Relaxed structures: In0.9375Ga0.0625As/In0.3125Al0.6875As0.3125Sb0.6875 on In0.625Al0.375As(001)

Each layer is strained to the substrate's lattice, and an alloy is one quasirandom cell.

Bulk In0.3125Al0.6875As0.3125Sb0.6875, strained in its (001) plane (11 Al, 5 As, 5 In and 11 Sb atoms), relaxed in r2SCAN+rVV10:
32
Lattice="8.3835 0 0 0 8.3835 0 0 0 12.6263" pbc="T T T"
Al 0.025 4.211 0.603
Al 4.173 4.313 0.697
In 8.338 8.34 0.684
Al 4.271 8.233 0.761
Sb 6.315 4.282 2.175
Sb 2.073 4.218 2.261
As 6.219 8.268 2.256
Sb 2.175 8.364 2.398
In 6.267 2.026 3.783
Al 6.283 6.353 3.788
Al 2.108 2.163 3.914
Al 2.088 6.229 3.93
Sb 4.227 6.189 5.443
Sb 8.336 6.192 5.423
Sb 0.035 2.2 5.534
Sb 4.151 2.209 5.559
In 0.04 8.34 7.117
In 4.146 8.354 7.148
Al 4.297 4.241 7.227
Al 8.282 4.252 7.208
Sb 2.096 4.228 8.744
As 6.293 4.33 8.68
Sb 6.301 8.276 8.839
Sb 2.074 8.363 8.957
In 6.347 2.233 10.27
Al 2.008 2.15 10.395
Al 6.283 6.158 10.371
Al 2.111 6.241 10.472
As 8.368 6.173 11.753
As 4.218 6.267 11.831
Sb 4.138 2.085 11.942
As 0.05 2.187 11.856

A superlattice of the two layers (17 Al, 30 As, 1 Ga, 30 In and 18 Sb atoms), relaxed in r2SCAN:
96
Lattice="8.3835 0 0 0 8.3835 0 0 0 37.5408" pbc="T T T"
In 8.369 4.192 0.743
In 0.018 0.003 0.798
In 4.204 4.212 0.773
In 4.173 8.365 0.783
As 6.283 0.009 2.321
As 2.087 4.192 2.316
As 6.295 4.185 2.327
As 2.1 0 2.368
In 2.097 2.11 3.921
In 6.285 2.093 3.893
In 2.093 6.274 3.897
In 6.29 6.293 3.872
As 4.2 6.284 5.434
As 8.375 6.285 5.437
As 4.21 2.1 5.478
As 8.364 2.099 5.472
In 4.22 4.214 7.02
In 8.356 4.211 7.015
In 4.217 8.363 7.014
In 8.359 8.365 7.011
As 2.094 0.001 8.526
As 2.094 4.192 8.528
As 6.291 4.291 8.627
As 6.292 8.285 8.623
In 2.093 2.096 10.075
In 6.294 2.096 10.075
In 2.092 6.289 10.075
Ga 6.292 6.288 10.077
As 4.291 6.29 11.517
As 8.286 6.282 11.539
As 0.002 2.102 11.631
As 4.194 2.091 11.612
In 4.21 4.216 13.116
In 4.221 8.357 13.128
In 8.359 8.361 13.138
In 8.37 4.216 13.162
As 2.121 4.204 14.687
As 6.267 4.195 14.713
As 2.104 8.369 14.66
As 6.286 8.379 14.722
In 2.128 2.077 16.236
In 2.121 6.303 16.243
In 6.263 2.098 16.264
In 6.269 6.284 16.273
As 0.006 2.146 17.778
As 0.017 6.228 17.781
As 4.194 2.052 17.879
As 4.182 6.322 17.872
Al 0.019 4.188 19.121
Al 4.18 4.19 19.132
Al 4.247 8.372 19.283
In 8.353 8.376 19.305
Sb 2.097 4.174 20.732
Sb 6.291 4.263 20.661
As 6.187 8.303 20.785
Sb 2.199 0.026 20.962
In 6.265 2.042 22.313
Al 6.249 6.352 22.26
Al 2.112 6.207 22.387
Al 2.106 2.191 22.462
Sb 4.219 6.181 23.936
Sb 8.337 6.181 23.86
Sb 0.028 2.205 24.052
Sb 4.154 2.218 24.083
In 0.047 8.314 25.584
In 4.139 8.346 25.639
Al 4.299 4.251 25.724
Al 8.281 4.271 25.682
Sb 2.09 4.234 27.213
As 6.299 4.338 27.15
Sb 6.308 8.27 27.309
Sb 2.067 8.359 27.441
In 6.348 2.239 28.727
Al 6.286 6.152 28.835
Al 2.003 2.159 28.86
Al 2.108 6.231 28.941
As 8.365 6.156 30.208
As 0.047 2.202 30.314
As 4.222 6.247 30.279
Sb 4.139 2.1 30.398
Al 0.026 4.214 31.703
In 8.329 8.336 31.723
Al 4.172 4.32 31.801
Al 4.282 8.223 31.795
Sb 6.318 4.288 33.28
As 6.218 8.256 33.29
Sb 2.07 4.235 33.372
Sb 2.178 8.341 33.388
In 6.259 1.996 34.832
Al 2.111 2.102 34.916
Al 6.292 6.381 34.866
Al 2.075 6.284 35.01
Sb 0.058 2.071 36.522
Sb 4.225 6.292 36.495
Sb 8.334 6.318 36.517
Sb 4.122 2.094 36.566
